Relaxed structures: P2/c InTaO4(110) on F-43m BN(110)

1 cell of InTaO4(110) on 4 of BN(110), with [001] along [1-10]; the film is strained by −0.9% and −4.4% in the plane and +3.0% along its normal. The learned potential PET-MAD placed the film on the substrate, for up to three pairs of terminations. DFT then relaxed up to 6 Å on each side of the interface, with the rest of the substrate held and the rest of the film rigid, and the same atoms of each slab alone.

The interface (44 B, 10 In, 44 N, 40 O and 10 Ta atoms), relaxed in r2SCAN+rVV10:
148
Lattice="5.1061 0 0 0 7.2211 0 0 0 46.08" pbc="T T F"
N 1.276 2.765 6.751
N 3.829 2.765 6.751
N 1.276 6.375 6.751
N 3.829 6.375 6.751
B 2.553 3.421 6.97
B 5.106 3.421 6.97
B 2.553 7.031 6.97
B 5.106 7.031 6.97
N 0 0.923 7.992
N 2.553 0.923 7.992
B 1.276 1.801 7.974
B 3.829 1.801 7.974
N 0 4.534 7.992
N 2.553 4.534 7.992
B 1.276 5.412 7.974
B 3.829 5.412 7.974
N 1.276 2.706 9.299
N 3.829 2.706 9.299
B 0 3.607 9.315
B 2.553 3.607 9.315
N 1.276 6.317 9.299
N 3.829 6.317 9.299
B 0 7.217 9.315
B 2.553 7.217 9.315
N 0 0.903 10.567
N 2.553 0.903 10.567
B 1.276 1.805 10.567
B 3.83 1.805 10.567
N 0 4.513 10.567
N 2.553 4.513 10.567
B 1.276 5.416 10.567
B 3.83 5.416 10.567
B 0 0 11.844
B 2.553 0 11.844
N 1.276 2.708 11.844
N 3.83 2.708 11.844
B 0 3.611 11.844
B 2.553 3.611 11.844
N 1.276 6.319 11.844
N 3.83 6.319 11.844
N 0 0.903 13.12
N 2.553 0.903 13.12
B 1.276 1.805 13.12
B 3.83 1.805 13.12
N 0 4.513 13.12
N 2.553 4.513 13.12
B 1.276 5.416 13.12
B 3.83 5.416 13.12
B 0 0 14.397
B 2.553 0 14.397
N 1.276 2.708 14.397
N 3.83 2.708 14.397
B 0 3.611 14.397
B 2.553 3.611 14.397
N 1.276 6.319 14.397
N 3.83 6.319 14.397
N 0 0.903 15.673
N 2.553 0.903 15.673
B 1.276 1.805 15.673
B 3.83 1.805 15.673
N 0 4.513 15.673
N 2.553 4.513 15.673
B 1.276 5.416 15.673
B 3.83 5.416 15.673
N 1.278 2.702 16.946
N 3.831 2.699 16.942
B 5.103 3.591 16.924
N 1.273 6.315 16.949
N 3.832 6.319 16.934
B 2.555 7.207 16.921
B 5.102 0.005 16.967
B 2.561 3.604 16.951
B 1.266 1.794 18.246
N 2.554 4.521 18.214
N 5.103 4.515 18.238
B 1.283 5.382 18.221
B 3.827 5.412 18.239
N 2.546 0.916 18.252
N 5.104 0.921 18.271
B 3.829 1.813 18.279
B 2.602 7.023 19.239
B 5.062 3.43 19.28
N 3.827 6.335 19.441
N 1.267 2.759 19.46
N 3.818 2.757 19.498
B 2.573 3.634 19.505
N 1.29 6.325 19.456
B 5.073 7.163 19.551
O 2.47 4.387 20.777
O 0.101 0.375 20.989
In 1.398 2.099 21.465
Ta 1.457 5.832 21.493
O 2.491 0.212 21.708
O 0.126 4.072 21.692
O 2.89 2.663 22.923
In 4.022 0.433 23.082
O 0.278 6.064 23.099
O 2.866 5.369 23.238
Ta 4.262 4.024 23.298
O 0.289 2.015 23.418
O 2.465 0.645 24.601
O 0.628 4.099 24.627
Ta 1.708 2.372 24.86
In 1.577 5.97 24.907
O 3.276 3.412 25.265
O 4.935 6.994 25.5
O 0.905 2.254 26.548
O 2.618 5.843 26.729
In 4.209 3.213 27.186
Ta 4.242 6.797 27.194
O 3.43 1.26 27.442
O 0.096 4.985 27.491
O 0.733 7.171 28.346
O 2.504 3.677 28.396
Ta 1.689 5.36 28.644
In 1.723 1.725 28.651
O 3.318 6.311 29.107
O 5.032 2.684 29.294
O 0.97 5.227 30.368
O 2.683 1.594 30.549
Ta 4.308 2.548 31.015
In 4.275 6.185 31.007
O 0.162 0.737 31.311
O 3.496 4.232 31.262
O 0.798 2.922 32.166
O 2.569 6.65 32.216
Ta 1.754 1.112 32.464
In 1.788 4.697 32.471
O 3.383 2.063 32.927
O 5.097 5.657 33.114
O 0.994 0.99 34.172
O 2.759 4.572 34.358
In 4.303 1.955 34.826
Ta 4.371 5.526 34.829
O 3.524 7.197 35.061
O 0.209 3.711 35.167
O 0.874 5.912 35.946
O 2.606 2.434 36.001
In 1.774 0.508 36.211
Ta 1.836 4.137 36.291
O 3.501 5.036 36.798
O 5.018 1.302 36.92
O 1.233 4.041 38.014
O 2.445 0.611 38.164
Ta 4.161 1.035 38.554
In 4.483 4.661 38.645
O 4.707 6.605 39.308
O 4.129 2.743 39.358

The strained slab of P2/c InTaO4(110) alone (10 In, 40 O and 10 Ta atoms), relaxed in r2SCAN+rVV10:
60
Lattice="5.1061 0 0 0 7.2211 0 0 0 33.6" pbc="T T F"
O 1.195 1.309 7.315
O 1.779 5.17 7.254
In 1.441 3.251 7.968
Ta 1.74 6.876 8.066
O 3.457 0.079 8.456
O 4.689 3.868 8.604
O 0.897 6.605 9.705
O 2.418 2.874 9.831
Ta 4.086 3.776 10.33
In 4.137 0.182 10.411
O 3.311 5.477 10.616
O 5.045 1.999 10.675
O 0.598 4.201 11.466
O 2.396 0.716 11.575
Ta 1.544 2.387 11.8
In 1.615 5.96 11.8
O 3.157 3.343 12.264
O 4.923 6.927 12.458
O 0.824 2.259 13.52
O 2.537 5.847 13.701
In 4.128 3.217 14.158
Ta 4.161 6.801 14.166
O 3.349 1.264 14.414
O 0.015 4.99 14.463
O 0.652 7.175 15.318
O 2.423 3.682 15.368
In 1.642 1.729 15.623
Ta 1.608 5.365 15.616
O 3.237 6.316 16.079
O 4.951 2.689 16.265
O 0.889 5.231 17.34
O 2.602 1.599 17.521
Ta 4.227 2.553 17.987
In 4.194 6.19 17.979
O 3.415 4.237 18.234
O 0.081 0.741 18.283
O 0.717 2.927 19.138
O 2.488 6.654 19.188
Ta 1.674 1.116 19.436
In 1.707 4.702 19.443
O 3.302 2.067 19.899
O 5.016 5.661 20.086
O 0.913 0.994 21.145
O 2.678 4.577 21.33
In 4.222 1.96 21.798
Ta 4.29 5.53 21.801
O 3.443 7.202 22.033
O 0.128 3.716 22.139
O 0.794 5.917 22.918
O 2.525 2.439 22.973
In 1.693 0.513 23.183
Ta 1.755 4.142 23.263
O 3.42 5.04 23.77
O 4.937 1.307 23.892
O 1.152 4.045 24.986
O 2.364 0.615 25.137
Ta 4.08 1.04 25.526
In 4.402 4.666 25.617
O 4.048 2.748 26.33
O 4.626 6.61 26.28
